Relaxed crystal structures

ZnSbAsO4 (Pbam), relaxed in r2SCAN+rVV10:
{"group": "Pbam", "cell": {"a": 7.773, "b": 8.816, "c": 5.79}, "sites": [["Zn", "4f", 0, 0.5, 0.2555], ["Sb", "4g", 0.167, 0.1868, 0], ["As", "4h", 0.3549, 0.3099, 0.5], ["O", "4g", 0.4233, 0.147, 0], ["O", "4h", 0.3564, 0.112, 0.5], ["O", "8i", 0.2044, 0.3354, 0.2614]]}

Sb3AsO6 (P21), relaxed in r2SCAN+rVV10:
{"group": "P2_1", "cell": {"a": 5.517, "b": 13.539, "c": 4.482, "beta": 94.11}, "sites": [["As", "2a", 0.0062, 0.094, 0.7933], ["Sb", "2a", 0.0709, 0.3463, 0.7643], ["Sb", "2a", 0.5136, 0.4063, 0.3034], ["Sb", "2a", 0.5826, 0.1433, 0.2782], ["O", "2a", 0.1739, 0.2061, 0.816], ["O", "2a", 0.4099, 0.3945, 0.867], ["O", "2a", 0.7054, 0.1351, 0.8655], ["O", "2a", 0.6891, 0.2803, 0.3357], ["O", "2a", 0.915, 0.0906, 0.4037], ["O", "2a", 0.1834, 0.3554, 0.3477]]}

YSb2O4Cl (P4212), relaxed in r2SCAN:
{"group": "P42_12", "cell": {"a": 7.757, "c": 8.897}, "sites": [["Y", "2a", 0, 0, 0], ["Y", "2c", 0, 0.5, 0.9839], ["Sb", "8g", 0.1992, 0.2394, 0.2831], ["O", "8g", 0.964, 0.2523, 0.169], ["O", "8g", 0.2472, 0.0644, 0.1313], ["Cl", "2b", 0, 0, 0.5], ["Cl", "2c", 0, 0.5, 0.4949]]}

SbOF (Pnma), relaxed in r2SCAN:
{"group": "Pnma", "cell": {"a": 10.916, "b": 4.136, "c": 4.701}, "sites": [["Sb", "4c", 0.1199, 0.25, 0.0086], ["O", "4c", 0.9382, 0.25, 0.9664], ["F", "4c", 0.1158, 0.25, 0.4275]]}

SrSbO2Br (Cmcm), relaxed in r2SCAN:
{"group": "Cmcm", "cell": {"a": 5.739, "b": 12.71, "c": 5.512}, "sites": [["Sr", "4c", 0, 0.387, 0.25], ["Sb", "4c", 0, 0.0721, 0.25], ["Br", "4c", 0, 0.7441, 0.25], ["O", "8e", 0.2231, 0, 0]]}

SrSbO2I (Cmcm), relaxed in r2SCAN+rVV10:
{"group": "Cmcm", "cell": {"a": 5.81, "b": 13.466, "c": 5.57}, "sites": [["Sr", "4c", 0, 0.3986, 0.25], ["Sb", "4c", 0, 0.0682, 0.25], ["I", "4c", 0, 0.7449, 0.25], ["O", "8e", 0.2214, 0, 0]]}

Sb3AsO6 (Pc), relaxed in r2SCAN+rVV10:
{"group": "Pn", "cell": {"a": 8.156, "b": 4.673, "c": 9.415, "beta": 73.3}, "sites": [["As", "2a", 0.181, 0.0392, 0.364], ["Sb", "2a", 0.5797, 0.5702, 0.3103], ["Sb", "2a", 0.8936, 0.067, 0.1863], ["Sb", "2a", 0.3231, 0.5365, 0.0857], ["O", "2a", 0.6519, 0.1628, 0.2916], ["O", "2a", 0.2035, 0.8858, 0.1815], ["O", "2a", 0.9605, 0.1257, 0.3783], ["O", "2a", 0.8289, 0.6621, 0.2246], ["O", "2a", 0.2807, 0.3641, 0.2945], ["O", "2a", 0.5479, 0.6218, 0.11]]}

CdSbO2Br (Cmcm), relaxed in r2SCAN:
{"group": "Cmcm", "cell": {"a": 5.577, "b": 12.281, "c": 5.307}, "sites": [["Cd", "4c", 0, 0.4055, 0.25], ["Sb", "4c", 0, 0.0823, 0.25], ["Br", "4c", 0, 0.7344, 0.25], ["O", "8e", 0.2292, 0, 0]]}

Cd2Sb2O4IBr (Pm), relaxed in r2SCAN+rVV10:
{"group": "Pm", "cell": {"a": 7.678, "b": 4.001, "c": 6.642, "beta": 76.1}, "sites": [["Sb", "1a", 0.086, 0, 0.155], ["Sb", "1b", 0.8961, 0.5, 0.844], ["Cd", "1a", 0.5549, 0, 0.1663], ["Cd", "1b", 0.4122, 0.5, 0.8164], ["O", "1b", 0.0793, 0.5, 0.0323], ["O", "1a", 0.905, 0, 0.9655], ["O", "1a", 0.3359, 0, -0.025], ["O", "1b", 0.6428, 0.5, 0.0148], ["Br", "1b", 0.2948, 0.5, 0.4444], ["I", "1a", 0.6807, 0, 0.5421]]}
